Relaxed point defects in NaCa2Cl5 (Cmcm)

Each is one defect in a periodic cell, named by the atoms that it adds and removes. Nearby atoms may have rearranged, and its site needn't be the most stable one. Unless it was free, the lattice is the bulk crystal's, which may come from another functional.

Cd in place of one Na atom (Ca12CdCl30Na5, atomic moments summing to 0.6 μB), relaxed in HSE06:
48
Lattice="-8.0498 -6.5902 0 8.0498 -6.5902 0 0 0 13.3821" pbc="T T T"
Cl -0.001 -8.906 0.553
Ca -2.695 -8.45 0.791
Ca 2.693 -8.447 0.79
Cl -2.67 -2.41 0.758
Cl 2.665 -2.406 0.751
Ca -0.003 -1.88 0.788
Cl -0.016 -12.504 1.566
Cl -2.684 -5.92 1.591
Cl 2.674 -5.917 1.591
Cd 0.002 -10.407 3.343
Cl -2.819 -9.506 3.343
Cl 2.81 -9.509 3.342
Na -2.653 -3.877 3.34
Na 2.65 -3.875 3.342
Cl 0 -2.956 3.343
Cl 0.033 -12.504 5.12
Cl -2.684 -5.917 5.094
Cl 2.68 -5.918 5.094
Ca -2.696 -8.446 5.894
Ca 2.693 -8.449 5.895
Cl -2.668 -2.408 5.926
Cl 2.667 -2.406 5.938
Ca 0 -1.879 5.897
Cl -0.002 -8.907 6.132
Cl -2.684 -10.805 7.485
Cl 2.685 -10.802 7.492
Ca -2.691 -4.748 7.515
Ca 2.688 -4.747 7.516
Cl -0.003 -4.224 7.486
Ca 0.001 -11.335 7.555
Cl -2.753 -7.267 8.303
Cl 2.757 -7.267 8.302
Cl -0.025 -0.703 8.306
Cl -0.001 -10.183 10.033
Na -2.705 -9.317 10.032
Na 2.703 -9.317 10.034
Cl -2.684 -3.612 10.033
Cl 2.68 -3.609 10.033
Na -0.003 -2.787 10.033
Cl -2.759 -7.267 11.765
Cl 2.766 -7.267 11.765
Cl -0.001 -0.702 11.762
Ca -0.004 -11.333 12.513
Cl -2.688 -10.803 12.576
Cl 2.681 -10.805 12.581
Ca -2.691 -4.747 12.551
Ca 2.686 -4.747 12.55
Cl -0.002 -4.224 12.58

Cd in place of one Na atom (Ca12CdCl30Na5, charge -1), relaxed in HSE06:
48
Lattice="-8.0498 -6.5902 0 8.0498 -6.5902 0 0 0 13.3821" pbc="T T T"
Cl 0.032 -8.757 0.131
Cl 2.631 -2.41 0.501
Ca 2.664 -8.518 0.794
Cl -2.668 -2.456 0.762
Ca 0.007 -1.858 0.765
Ca -2.648 -8.496 0.872
Cl 0.204 -12.533 1.564
Cl 2.547 -5.966 1.567
Cl -2.382 -5.928 1.575
Cl 2.843 -9.5 3.346
Cl -3.649 -8.942 3.344
Na 2.395 -4.006 3.347
Na -2.678 -3.921 3.346
Cl -0.057 -2.91 3.346
Cd -0.448 -9.969 3.352
Cl 0.211 -12.535 5.13
Cl 2.548 -5.968 5.124
Cl -2.378 -5.929 5.115
Ca -2.644 -8.498 5.816
Ca 2.664 -8.518 5.898
Cl -2.666 -2.458 5.929
Ca 0.008 -1.859 5.927
Cl 2.632 -2.412 6.188
Cl 0.034 -8.754 6.572
Cl -2.668 -10.857 7.402
Ca 0.019 -11.367 7.513
Cl 2.72 -10.856 7.506
Ca -2.659 -4.8 7.522
Ca 2.704 -4.796 7.544
Cl 0.01 -4.254 7.571
Cl -2.92 -7.323 8.269
Cl 3.022 -7.319 8.299
Cl -0.203 -0.71 8.335
Cl 0.005 -10.276 10.037
Na -2.658 -9.334 10.035
Na 2.694 -9.346 10.036
Cl -2.678 -3.675 10.036
Cl 2.722 -3.648 10.036
Na 0.009 -2.797 10.037
Cl -0.201 -0.709 11.739
Cl -2.916 -7.321 11.801
Cl 3.016 -7.319 11.774
Ca 2.702 -4.795 12.528
Cl 0.009 -4.253 12.502
Ca 0.018 -11.365 12.561
Cl 2.719 -10.856 12.568
Ca -2.659 -4.798 12.551
Cl -2.67 -10.856 12.669

Cd in place of one Na atom (Ca12CdCl30Na5, charge -2, atomic moments summing to 0.2 μB), relaxed in HSE06:
48
Lattice="-8.0498 -6.5902 0 8.0498 -6.5902 0 0 0 13.3821" pbc="T T T"
Cl 2.649 -2.504 0.51
Ca 2.595 -8.514 0.781
Cl -2.687 -2.475 0.81
Ca 0.025 -1.935 0.759
Ca -2.526 -8.532 0.88
Cl 0.472 -12.695 1.619
Cl 2.521 -5.964 1.561
Cl -2.212 -5.922 1.551
Cd -0.748 -10.033 3.324
Cl 2.776 -9.492 3.336
Cl -3.718 -8.649 3.347
Na -2.705 -3.953 3.343
Na 2.503 -3.952 3.344
Cl -0.036 -2.99 3.348
Cl 0.379 -12.667 5.096
Cl 2.484 -5.969 5.12
Cl -2.203 -5.916 5.141
Ca -2.519 -8.523 5.803
Ca 2.561 -8.524 5.894
Cl -2.705 -2.477 5.876
Ca 0.007 -1.931 5.936
Cl 2.634 -2.497 6.173
Cl 0.065 -8.538 6.998
Ca -0.025 -11.322 7.368
Cl 2.691 -10.859 7.436
Cl -2.69 -10.838 7.488
Ca -2.689 -4.805 7.516
Ca 2.694 -4.825 7.566
Cl -0.012 -4.256 7.664
Cl -3.064 -7.314 8.254
Cl 3.193 -7.337 8.278
Cl -0.281 -0.671 8.283
Na -2.576 -9.329 10.03
Na 2.592 -9.344 10.031
Cl -2.74 -3.679 10.037
Cl 2.68 -3.623 10.029
Na -0.048 -2.678 10.049
Cl 0.039 -10.487 10.055
Cl -3.046 -7.316 11.809
Cl 3.204 -7.334 11.777
Cl -0.278 -0.653 11.811
Cl -0.005 -4.261 12.415
Ca 2.703 -4.825 12.493
Cl 2.697 -10.853 12.634
Cl -2.687 -10.831 12.55
Ca -2.686 -4.808 12.558
Ca -0.026 -11.311 12.771
Cl 0.081 -8.522 13.108

Cd in place of one Na atom (Ca12CdCl30Na5, charge -3), relaxed in HSE06:
48
Lattice="-8.0498 -6.5902 0 8.0498 -6.5902 0 0 0 13.3821" pbc="T T T"
Cl -2.643 -2.497 0.706
Cl 2.672 -2.494 0.724
Ca -2.164 -8.526 0.848
Ca 0.013 -1.982 0.763
Ca 2.181 -8.521 0.86
Cl -2.229 -5.933 1.564
Cl 2.245 -5.925 1.563
Cl -0.127 -12.719 1.657
Cl -3.113 -9.291 3.344
Cl 3.122 -9.285 3.348
Na -2.582 -3.901 3.332
Na 2.594 -3.907 3.344
Cl 0.008 -3.025 3.342
Cd -0.001 -9.373 3.352
Cl 0.116 -12.712 5.026
Cl -2.253 -5.923 5.123
Cl 2.234 -5.925 5.125
Ca -2.191 -8.516 5.837
Ca 2.159 -8.518 5.839
Ca 0 -1.975 5.92
Cl -2.657 -2.484 5.963
Cl 2.659 -2.491 5.983
Ca -0.002 -11.342 7.293
Cl -2.661 -10.849 7.339
Cl 2.653 -10.828 7.367
Ca -2.732 -4.764 7.508
Ca 2.724 -4.78 7.512
Cl -0.02 -8.46 7.614
Cl -0.001 -4.287 7.69
Cl -3.194 -7.291 8.204
Cl 3.157 -7.306 8.214
Cl -0.1 -0.715 8.266
Cl 0.008 -10.799 10.032
Na -2.322 -9.171 10.007
Cl -2.791 -3.663 10.041
Cl 2.793 -3.666 10.031
Na 0.004 -2.733 10.032
Na 2.329 -9.169 10.064
Cl 0.132 -0.72 11.801
Cl -3.155 -7.308 11.855
Cl 3.197 -7.302 11.874
Cl 0.009 -4.291 12.376
Cl 0.019 -8.467 12.462
Ca -2.717 -4.783 12.559
Ca 2.737 -4.775 12.559
Cl 2.667 -10.856 12.749
Cl -2.65 -10.835 12.693
Ca 0.005 -11.348 12.77

Mg in place of one Na atom (Ca12Cl30MgNa5, charge +1), relaxed in r2SCAN+rVV10:
48
Lattice="-8.0498 -6.5902 0 8.0498 -6.5902 0 0 0 13.3821" pbc="T T T"
Ca -2.712 -8.461 0.816
Ca 2.67 -8.458 0.815
Cl -2.71 -2.422 0.883
Cl 2.673 -2.427 0.908
Ca -0.018 -1.813 0.857
Cl -0.02 -9.036 0.998
Cl -2.678 -5.941 1.607
Cl 2.863 -5.947 1.604
Cl -0.005 -12.363 1.669
Mg -0.021 -10.559 3.345
Cl -2.406 -9.812 3.345
Cl 2.371 -9.804 3.345
Na 2.606 -3.953 3.345
Na -2.648 -3.925 3.345
Cl -0.023 -2.986 3.345
Cl -0.009 -12.362 5.021
Cl -2.669 -5.94 5.084
Cl 2.851 -5.946 5.087
Cl -0.02 -9.034 5.695
Cl -2.711 -2.421 5.807
Cl 2.672 -2.426 5.781
Ca -0.018 -1.812 5.834
Ca -2.711 -8.461 5.876
Ca 2.67 -8.458 5.877
Cl -0.008 -4.122 7.426
Ca -0.008 -11.255 7.543
Cl -2.693 -10.786 7.474
Cl 2.678 -10.78 7.467
Ca -2.675 -4.753 7.509
Ca 2.659 -4.753 7.502
Cl -0.001 -0.625 8.233
Cl -2.692 -7.295 8.279
Cl 2.433 -7.292 8.27
Cl -0.016 -10.128 10.036
Na -2.732 -9.324 10.037
Na 2.705 -9.307 10.038
Cl -2.669 -3.592 10.038
Cl 2.656 -3.62 10.038
Na 0.002 -2.661 10.037
Cl -2.681 -7.296 11.794
Cl 2.422 -7.293 11.805
Cl -0.001 -0.626 11.841
Ca -0.006 -11.256 12.529
Cl -2.692 -10.786 12.599
Cl 2.679 -10.78 12.607
Ca -2.675 -4.754 12.565
Ca 2.659 -4.755 12.571
Cl -0.007 -4.124 12.649

Mg in place of one Na atom (Ca12Cl30MgNa5, charge -1), relaxed in r2SCAN+rVV10:
48
Lattice="-8.0498 -6.5902 0 8.0498 -6.5902 0 0 0 13.3821" pbc="T T T"
Cl 2.655 -2.45 0.487
Cl 0.02 -8.927 0.594
Cl -2.648 -2.429 0.747
Ca 0.035 -1.922 0.78
Ca 2.684 -8.496 0.869
Ca -2.701 -8.447 1.067
Cl -2.009 -5.856 1.53
Cl -0.022 -12.534 1.635
Cl 2.677 -5.922 1.594
Cl 2.852 -9.637 3.344
Cl -4.138 -7.931 3.343
Na -2.593 -3.967 3.346
Cl 0.068 -2.954 3.344
Mg -1.416 -11.138 3.351
Na 2.786 -3.82 3.357
Cl -0.021 -12.54 5.058
Cl 2.663 -5.937 5.098
Cl -2.008 -5.862 5.158
Ca -2.7 -8.453 5.619
Ca 2.684 -8.508 5.826
Cl -2.645 -2.435 5.946
Ca 0.036 -1.928 5.911
Cl 0.019 -8.926 6.111
Cl 2.656 -2.467 6.188
Cl 2.72 -10.877 7.438
Ca 0.006 -11.303 7.489
Cl -2.658 -10.822 7.455
Ca -2.623 -4.804 7.517
Ca 2.726 -4.831 7.553
Cl 0.041 -4.203 7.658
Cl -2.877 -7.347 8.185
Cl 2.807 -7.379 8.29
Cl -0.046 -0.656 8.286
Cl 0.03 -10.212 10.037
Na 2.715 -9.41 10.042
Na -2.656 -9.276 10.034
Cl -2.68 -3.645 10.035
Cl 2.761 -3.64 10.035
Na 0.058 -2.687 10.038
Cl 2.788 -7.371 11.787
Cl -0.059 -0.65 11.788
Cl -2.865 -7.34 11.881
Cl 0.043 -4.197 12.417
Ca 2.728 -4.823 12.519
Ca 0.005 -11.298 12.586
Cl 2.72 -10.87 12.638
Cl -2.657 -10.813 12.616
Ca -2.622 -4.795 12.554

Mg in place of one Na atom (Ca12Cl30MgNa5, charge -2, atomic moments summing to 0.2 μB), relaxed in r2SCAN+rVV10:
48
Lattice="-8.0498 -6.5902 0 8.0498 -6.5902 0 0 0 13.3821" pbc="T T T"
Cl 0.021 -8.866 0.483
Cl 2.652 -2.457 0.465
Cl -2.651 -2.43 0.764
Ca 0.043 -1.903 0.795
Ca 2.665 -8.515 0.864
Ca -2.71 -8.519 1.038
Cl -2.014 -5.878 1.523
Cl 0.12 -12.565 1.643
Cl 2.447 -5.955 1.578
Mg -1.715 -10.948 3.344
Na -2.573 -3.999 3.341
Na 2.877 -3.832 3.304
Cl 0.097 -2.989 3.341
Cl 2.877 -9.604 3.361
Cl -4.104 -7.93 3.356
Cl 0.101 -12.606 5.02
Cl 2.659 -5.929 5.114
Cl -1.979 -5.862 5.162
Ca -2.646 -8.493 5.655
Ca 2.701 -8.495 5.853
Cl -2.621 -2.432 5.93
Ca 0.075 -1.924 5.903
Cl 2.685 -2.482 6.21
Cl 0.078 -8.728 6.403
Ca -0.039 -11.294 7.368
Cl 2.722 -10.892 7.374
Ca -2.629 -4.793 7.497
Ca 2.73 -4.831 7.578
Cl -2.678 -10.823 7.699
Cl 0.036 -4.216 7.657
Cl -2.906 -7.309 8.209
Cl 2.985 -7.375 8.309
Cl -0.059 -0.645 8.273
Cl 0.101 -10.286 10.023
Na 2.693 -9.432 10.029
Na -2.652 -9.283 10.013
Cl -2.701 -3.667 10.036
Cl 2.655 -3.615 10.046
Na 0.022 -2.677 10.03
Cl 2.879 -7.389 11.787
Cl -0.111 -0.664 11.789
Cl -2.879 -7.326 11.859
Cl -2.688 -10.831 12.316
Cl 0.022 -4.2 12.42
Ca 2.719 -4.837 12.524
Ca -0.047 -11.315 12.644
Ca -2.635 -4.8 12.572
Cl 2.711 -10.891 12.677

Mg in place of one Na atom (Ca12Cl30MgNa5, atomic moments summing to 0.3 μB), relaxed in r2SCAN+rVV10:
48
Lattice="-8.0498 -6.5902 0 8.0498 -6.5902 0 0 0 13.3821" pbc="T T T"
Cl -0.011 -8.925 0.553
Cl 2.635 -2.398 0.687
Ca -2.705 -8.456 0.843
Ca 2.65 -8.448 0.808
Cl -2.713 -2.418 0.823
Ca -0.026 -1.885 0.789
Cl 0.337 -12.493 1.594
Cl -2.586 -5.905 1.589
Cl 2.69 -5.916 1.595
Mg 0.11 -10.696 3.348
Cl 2.618 -9.716 3.345
Cl -3.058 -9.438 3.343
Na -2.684 -3.894 3.346
Na 2.538 -3.883 3.347
Cl -0.042 -2.935 3.344
Cl 0.344 -12.494 5.099
Cl -2.58 -5.907 5.102
Cl 2.686 -5.917 5.097
Ca -2.703 -8.458 5.846
Ca 2.651 -8.45 5.885
Cl -2.711 -2.418 5.867
Ca -0.025 -1.886 5.902
Cl 2.636 -2.399 6.001
Cl -0.008 -8.917 6.153
Cl -2.687 -10.809 7.463
Cl 2.687 -10.79 7.514
Ca -2.69 -4.764 7.521
Ca 2.679 -4.755 7.524
Cl -0.012 -4.204 7.515
Ca 0 -11.307 7.552
Cl -2.84 -7.298 8.283
Cl 2.747 -7.287 8.302
Cl -0.221 -0.67 8.278
Cl -0.008 -10.152 10.038
Na -2.709 -9.325 10.035
Na 2.712 -9.332 10.037
Cl -2.674 -3.603 10.037
Cl 2.668 -3.596 10.037
Na -0.012 -2.709 10.036
Cl -2.833 -7.297 11.787
Cl 2.733 -7.287 11.772
Cl -0.219 -0.669 11.795
Ca -0.001 -11.308 12.522
Ca 2.678 -4.756 12.549
Cl -2.688 -10.808 12.608
Cl 2.686 -10.789 12.56
Ca -2.69 -4.764 12.552
Cl -0.013 -4.203 12.559

Mg in place of one Na atom (Ca12Cl30MgNa5, charge -3), relaxed in r2SCAN+rVV10:
48
Lattice="-8.0498 -6.5902 0 8.0498 -6.5902 0 0 0 13.3821" pbc="T T T"
Ca -2.137 -8.48 0.817
Ca 2.196 -8.482 0.824
Cl -2.696 -2.462 0.76
Cl 2.695 -2.447 0.762
Ca 0.001 -1.988 0.774
Cl -2.263 -5.903 1.564
Cl 2.283 -5.902 1.578
Cl -0.006 -12.727 1.693
Mg 0.01 -9.686 3.347
Cl -2.988 -9.378 3.336
Na -2.611 -3.87 3.338
Cl -0.006 -3.052 3.345
Cl 2.984 -9.387 3.354
Na 2.606 -3.868 3.353
Cl -0.009 -12.729 4.998
Cl -2.268 -5.896 5.115
Cl 2.27 -5.91 5.125
Ca -2.177 -8.479 5.858
Ca 2.156 -8.485 5.882
Cl 2.68 -2.462 5.926
Cl -2.709 -2.449 5.935
Ca -0.013 -1.989 5.918
Ca -0.012 -11.304 7.254
Cl -2.672 -10.804 7.385
Cl 2.647 -10.815 7.381
Ca -2.736 -4.74 7.505
Ca 2.713 -4.747 7.514
Cl -0.027 -8.404 7.656
Cl -0.008 -4.273 7.671
Cl -3.233 -7.267 8.199
Cl 3.166 -7.277 8.241
Cl -0.039 -0.688 8.255
Cl -0.012 -10.811 10.036
Na -2.175 -9.055 9.973
Cl -2.736 -3.63 10.034
Cl 2.743 -3.628 10.04
Na 0.001 -2.688 10.036
Na 2.141 -9.036 10.097
Cl -3.162 -7.283 11.838
Cl 0.024 -0.688 11.818
Cl 3.234 -7.261 11.866
Cl 0.037 -8.404 12.417
Cl 0.005 -4.272 12.403
Ca -2.716 -4.751 12.554
Ca 2.734 -4.736 12.572
Cl -2.649 -10.807 12.707
Cl 2.669 -10.809 12.669
Ca 0.009 -11.303 12.818

Mg in place of one Na atom (Ca12Cl30MgNa5, charge +1), relaxed in HSE06:
48
Lattice="-8.0498 -6.5902 0 8.0498 -6.5902 0 0 0 13.3821" pbc="T T T"
Ca -2.708 -8.468 0.815
Ca 2.67 -8.464 0.813
Cl -2.713 -2.418 0.884
Cl 2.677 -2.426 0.91
Ca -0.017 -1.824 0.864
Cl -0.017 -9.046 1.006
Cl 2.862 -5.953 1.6
Cl -2.695 -5.948 1.607
Cl -0.005 -12.362 1.685
Mg -0.022 -10.545 3.344
Cl -2.404 -9.811 3.346
Cl 2.367 -9.805 3.347
Na 2.618 -3.958 3.345
Na -2.671 -3.925 3.346
Cl -0.023 -2.964 3.345
Cl -0.007 -12.361 5.005
Cl 2.851 -5.952 5.091
Cl -2.686 -5.946 5.085
Cl -0.017 -9.045 5.688
Cl -2.713 -2.417 5.807
Cl 2.677 -2.425 5.78
Ca -0.017 -1.823 5.826
Ca -2.709 -8.465 5.877
Ca 2.67 -8.463 5.879
Cl -0.007 -4.127 7.427
Ca -0.007 -11.256 7.546
Cl -2.693 -10.784 7.481
Cl 2.678 -10.781 7.471
Ca 2.658 -4.751 7.501
Ca -2.673 -4.747 7.504
Cl -0.004 -0.625 8.222
Cl -2.686 -7.283 8.275
Cl 2.436 -7.285 8.268
Cl -0.011 -10.136 10.036
Na -2.742 -9.302 10.037
Na 2.726 -9.29 10.038
Cl -2.666 -3.605 10.036
Cl 2.654 -3.634 10.037
Na 0.002 -2.667 10.037
Cl -2.675 -7.284 11.799
Cl 2.423 -7.286 11.808
Cl -0.003 -0.626 11.851
Ca -0.007 -11.256 12.527
Cl -2.692 -10.785 12.59
Cl 2.678 -10.781 12.602
Ca 2.658 -4.752 12.572
Ca -2.673 -4.747 12.569
Cl -0.006 -4.128 12.648

Mg in place of one Na atom (Ca12Cl30MgNa5, atomic moments summing to 0.3 μB), relaxed in HSE06:
48
Lattice="-8.0498 -6.5902 0 8.0498 -6.5902 0 0 0 13.3821" pbc="T T T"
Cl -0.01 -8.921 0.559
Cl 2.627 -2.398 0.685
Ca -2.708 -8.464 0.834
Ca 2.651 -8.462 0.797
Cl -2.71 -2.413 0.835
Ca -0.026 -1.881 0.789
Cl 0.332 -12.489 1.592
Cl -2.585 -5.913 1.587
Cl 2.684 -5.935 1.601
Mg 0.11 -10.692 3.347
Cl 2.601 -9.691 3.346
Cl -3.028 -9.449 3.344
Na -2.71 -3.904 3.345
Na 2.554 -3.886 3.347
Cl -0.045 -2.919 3.345
Cl 0.34 -12.489 5.101
Cl -2.578 -5.913 5.103
Cl 2.681 -5.936 5.09
Ca -2.705 -8.464 5.854
Ca 2.651 -8.461 5.896
Cl -2.71 -2.415 5.854
Ca -0.024 -1.881 5.902
Cl 2.628 -2.4 6.004
Cl -0.009 -8.915 6.147
Cl -2.685 -10.823 7.458
Cl 2.691 -10.794 7.522
Ca -2.69 -4.759 7.52
Ca 2.682 -4.751 7.52
Cl -0.013 -4.202 7.508
Ca 0.002 -11.3 7.557
Cl -2.845 -7.281 8.285
Cl 2.761 -7.276 8.297
Cl -0.222 -0.665 8.28
Cl -0.004 -10.167 10.037
Na -2.716 -9.31 10.035
Na 2.72 -9.31 10.037
Cl -2.676 -3.622 10.036
Cl 2.666 -3.605 10.036
Na -0.015 -2.732 10.036
Cl -2.837 -7.28 11.786
Cl 2.747 -7.276 11.777
Cl -0.221 -0.664 11.793
Ca 0.001 -11.299 12.517
Cl -2.685 -10.822 12.613
Cl 2.689 -10.793 12.552
Ca -2.692 -4.757 12.553
Ca 2.681 -4.75 12.553
Cl -0.014 -4.203 12.566

Mg in place of one Na atom (Ca12Cl30MgNa5, charge -1), relaxed in HSE06:
48
Lattice="-8.0498 -6.5902 0 8.0498 -6.5902 0 0 0 13.3821" pbc="T T T"
Cl 2.661 -2.454 0.495
Cl 0.004 -8.926 0.609
Cl -2.653 -2.428 0.755
Ca 0.039 -1.92 0.781
Ca 2.667 -8.503 0.876
Ca -2.702 -8.442 1.089
Cl -1.982 -5.864 1.521
Cl 2.682 -5.935 1.59
Cl -0.024 -12.521 1.659
Mg -1.45 -11.082 3.35
Cl 2.837 -9.629 3.347
Cl -4.112 -7.94 3.343
Na -2.614 -4.002 3.345
Cl 0.065 -2.935 3.345
Na 2.798 -3.847 3.358
Cl -0.021 -12.526 5.034
Cl 2.671 -5.947 5.103
Cl -1.98 -5.868 5.168
Ca -2.699 -8.449 5.595
Ca 2.667 -8.512 5.821
Cl -2.653 -2.435 5.935
Ca 0.038 -1.925 5.91
Cl 0.005 -8.928 6.093
Cl 2.661 -2.472 6.181
Cl 2.722 -10.876 7.424
Cl -2.657 -10.816 7.44
Ca 0.001 -11.296 7.487
Ca -2.619 -4.803 7.519
Ca 2.734 -4.827 7.554
Cl 0.044 -4.207 7.654
Cl -2.882 -7.351 8.161
Cl 2.817 -7.375 8.281
Cl -0.049 -0.656 8.279
Cl 0.029 -10.213 10.037
Na 2.72 -9.39 10.042
Na -2.682 -9.274 10.034
Cl 2.757 -3.662 10.033
Cl -2.675 -3.65 10.036
Na 0.075 -2.703 10.038
Cl 2.799 -7.366 11.795
Cl -0.062 -0.651 11.794
Cl -2.87 -7.343 11.905
Cl 0.042 -4.202 12.421
Ca 2.734 -4.816 12.519
Ca 0.003 -11.291 12.59
Cl 2.722 -10.87 12.649
Cl -2.655 -10.807 12.633
Ca -2.62 -4.797 12.554

Mg in place of one Na atom (Ca12Cl30MgNa5, charge -2, atomic moments summing to 0.2 μB), relaxed in HSE06:
48
Lattice="-8.0498 -6.5902 0 8.0498 -6.5902 0 0 0 13.3821" pbc="T T T"
Cl 0.002 -8.87 0.492
Cl 2.652 -2.457 0.456
Cl -2.653 -2.431 0.781
Ca 0.048 -1.897 0.801
Ca 2.653 -8.522 0.871
Ca -2.724 -8.508 1.054
Cl -1.992 -5.888 1.518
Cl 0.139 -12.549 1.644
Cl 2.429 -5.968 1.571
Mg -1.735 -10.901 3.348
Na -2.59 -4.033 3.341
Na 2.877 -3.845 3.283
Cl 0.089 -2.982 3.341
Cl 2.862 -9.596 3.365
Cl -4.08 -7.936 3.358
Cl 0.117 -12.592 5.017
Cl 2.669 -5.933 5.112
Cl -1.952 -5.87 5.169
Ca -2.649 -8.479 5.644
Ca 2.69 -8.497 5.849
Cl -2.623 -2.433 5.915
Ca 0.083 -1.919 5.898
Cl 2.69 -2.49 6.21
Cl 0.068 -8.723 6.406
Ca -0.042 -11.288 7.374
Cl 2.728 -10.887 7.373
Ca -2.624 -4.795 7.496
Ca 2.741 -4.828 7.581
Cl -2.674 -10.824 7.68
Cl 0.041 -4.219 7.656
Cl -2.915 -7.312 8.2
Cl 3.006 -7.373 8.301
Cl -0.067 -0.645 8.268
Cl 0.105 -10.292 10.024
Na 2.688 -9.412 10.027
Na -2.674 -9.287 10.015
Cl -2.705 -3.67 10.034
Cl 2.648 -3.637 10.046
Na 0.026 -2.688 10.029
Cl 2.895 -7.387 11.795
Cl -0.122 -0.668 11.794
Cl -2.884 -7.331 11.876
Cl -2.684 -10.834 12.338
Cl 0.023 -4.203 12.42
Ca 2.729 -4.83 12.523
Ca -0.051 -11.314 12.634
Ca -2.633 -4.803 12.573
Cl 2.714 -10.884 12.677

Mg in place of one Na atom (Ca12Cl30MgNa5, charge -3), relaxed in HSE06:
48
Lattice="-8.0498 -6.5902 0 8.0498 -6.5902 0 0 0 13.3821" pbc="T T T"
Ca -2.136 -8.497 0.817
Ca 2.189 -8.499 0.824
Cl -2.68 -2.477 0.757
Cl 2.675 -2.463 0.76
Ca 0.001 -1.982 0.779
Cl -2.269 -5.917 1.563
Cl 2.282 -5.914 1.575
Cl -0.004 -12.72 1.691
Mg 0.01 -9.649 3.344
Cl -2.977 -9.356 3.339
Na -2.639 -3.878 3.338
Cl -0.006 -3.053 3.346
Cl 2.974 -9.365 3.353
Na 2.634 -3.875 3.353
Cl -0.008 -12.721 4.999
Cl -2.27 -5.909 5.118
Cl 2.274 -5.921 5.127
Ca -2.171 -8.495 5.859
Ca 2.153 -8.5 5.882
Cl -2.691 -2.466 5.936
Cl 2.664 -2.477 5.93
Ca -0.013 -1.982 5.913
Ca -0.011 -11.308 7.26
Cl -2.664 -10.799 7.384
Cl 2.639 -10.806 7.384
Ca -2.748 -4.735 7.508
Ca 2.726 -4.747 7.516
Cl -0.025 -8.384 7.684
Cl -0.007 -4.272 7.664
Cl -3.228 -7.258 8.185
Cl 3.16 -7.27 8.232
Cl -0.036 -0.698 8.242
Cl -0.012 -10.816 10.036
Na -2.162 -9.029 9.966
Cl -2.735 -3.644 10.034
Cl 2.743 -3.64 10.038
Na 0.001 -2.697 10.037
Na 2.129 -9.013 10.105
Cl -3.156 -7.276 11.846
Cl 0.022 -0.698 11.832
Cl 3.229 -7.251 11.88
Cl 0.035 -8.383 12.39
Cl 0.007 -4.273 12.411
Ca -2.728 -4.749 12.552
Ca 2.747 -4.731 12.569
Cl -2.642 -10.8 12.704
Cl 2.661 -10.805 12.675
Ca 0.008 -11.307 12.812

Sr in place of one Na atom (Ca12Cl30Na5Sr, charge +1), loosely relaxed in r2SCAN+rVV10:
48
Lattice="-8.0498 -6.5902 0 8.0498 -6.5902 0 0 0 13.3821" pbc="T T T"
Ca -2.729 -8.4 0.746
Ca 2.736 -8.397 0.747
Cl 0.004 -8.967 0.763
Cl -2.673 -2.418 0.799
Cl 2.679 -2.415 0.8
Ca 0.003 -1.946 0.773
Cl -0.02 -12.556 1.543
Cl -2.698 -5.904 1.591
Cl 2.7 -5.9 1.591
Sr 0.007 -10.399 3.345
Cl -2.75 -9.508 3.343
Cl 2.76 -9.503 3.344
Na -2.6 -3.883 3.342
Na 2.607 -3.878 3.343
Cl 0.002 -2.961 3.344
Cl 0.014 -12.556 5.144
Cl -2.698 -5.901 5.097
Cl 2.7 -5.899 5.097
Cl 0.005 -8.966 5.925
Ca -2.728 -8.399 5.94
Ca 2.737 -8.397 5.943
Cl -2.672 -2.416 5.888
Cl 2.68 -2.415 5.887
Ca 0.004 -1.946 5.917
Cl -2.664 -10.781 7.459
Cl 2.671 -10.778 7.464
Ca -2.688 -4.741 7.532
Ca 2.694 -4.738 7.532
Cl 0.003 -4.242 7.501
Ca 0.004 -11.357 7.601
Cl -2.68 -7.266 8.328
Cl 2.686 -7.263 8.329
Cl -0.002 -0.72 8.302
Cl 0.002 -10.121 10.036
Na -2.707 -9.333 10.032
Na 2.71 -9.331 10.035
Cl -2.691 -3.579 10.037
Cl 2.694 -3.576 10.036
Na 0.001 -2.777 10.036
Cl -2.68 -7.267 11.741
Cl 2.688 -7.265 11.742
Cl 0.009 -0.721 11.77
Ca 0.001 -11.358 12.47
Ca -2.69 -4.743 12.539
Ca 2.692 -4.74 12.538
Cl -2.666 -10.78 12.606
Cl 2.669 -10.781 12.611
Cl 0.001 -4.243 12.571

Sr in place of one Na atom (Ca12Cl30Na5Sr, charge -1, atomic moments summing to 0.5 μB), relaxed in r2SCAN+rVV10:
48
Lattice="-8.0498 -6.5902 0 8.0498 -6.5902 0 0 0 13.3821" pbc="T T T"
Ca -2.773 -8.482 0.771
Ca 2.618 -8.462 0.805
Cl -2.777 -2.457 0.846
Cl 2.62 -2.466 0.795
Cl -0.078 -9.111 0.933
Ca -0.116 -1.584 0.968
Cl -6.63 -5.962 1.436
Cl -2.667 -5.957 1.599
Cl 2.744 -5.936 1.591
Sr -0.221 -11.146 3.348
Cl -2.805 -9.519 3.349
Na -2.74 -3.899 3.345
Na 2.584 -3.898 3.334
Cl -0.049 -3.01 3.34
Cl 2.577 -9.586 3.351
Cl -2.544 -5.939 5.101
Cl 2.502 -5.935 5.087
Cl -6.614 -5.955 5.249
Ca -0.099 -1.583 5.719
Cl -0.069 -9.103 5.788
Cl -2.763 -2.45 5.838
Ca -2.767 -8.459 5.913
Ca 2.634 -8.453 5.893
Cl 2.628 -2.469 5.858
Ca -0.023 -11.407 7.404
Cl -0.057 -4.083 7.418
Ca -2.706 -4.708 7.498
Ca 2.601 -4.704 7.491
Cl -2.754 -10.733 7.585
Cl 2.679 -10.651 7.665
Cl -2.784 -7.242 8.301
Cl 2.569 -7.225 8.297
Cl -0.216 -0.7 8.264
Cl -0.06 -10.284 10.033
Na -2.701 -9.32 10.024
Cl -2.677 -3.601 10.045
Cl 2.574 -3.579 10.035
Na 2.59 -9.259 10.051
Na -0.06 -2.714 10.051
Cl -2.641 -7.256 11.77
Cl 2.303 -7.24 11.799
Cl -0.294 -0.691 11.811
Cl 2.673 -10.662 12.412
Cl -2.761 -10.738 12.451
Ca -2.712 -4.725 12.583
Ca 2.599 -4.72 12.568
Ca -0.038 -11.402 12.674
Cl -0.061 -4.088 12.688
